Relaxed crystal structures

BaNd2PtO5 (P4/mbm), relaxed in PBE:
{"group": "P4/mbm", "cell": {"a": 6.824, "c": 5.98}, "sites": [["Ba", "2a", 0, 0, 0], ["Nd", "4h", 0.1742, 0.6742, 0.5], ["Pt", "2d", 0, 0.5, 0], ["O", "2b", 0, 0, 0.5], ["O", "8k", 0.3607, 0.8607, 0.2529]]}

Ba2NdBiO6 (C2/m), relaxed in PBE:
{"group": "I2/m", "cell": {"a": 6.266, "b": 6.224, "c": 8.778, "beta": 90.55}, "sites": [["Ba", "4i", 0.491, 0, 0.252], ["Bi", "2a", 0, 0, 0], ["Nd", "2c", 0, 0, 0.5], ["O", "4i", -0.0773, 0, 0.2371], ["O", "8j", 0.2365, 0.2408, 0.043]]}

NaBa2ReO6 (C2/m), relaxed in PBE:
{"group": "I2/m", "cell": {"a": 5.988, "b": 5.914, "c": 8.377, "beta": 90.32}, "sites": [["Ba", "4i", 0.4975, 0, 0.25], ["Re", "2a", 0, 0, 0], ["Na", "2c", 0, 0, 0.5], ["O", "4i", -0.0528, 0, 0.2225], ["O", "8j", 0.2211, 0.2259, 0.0279]]}
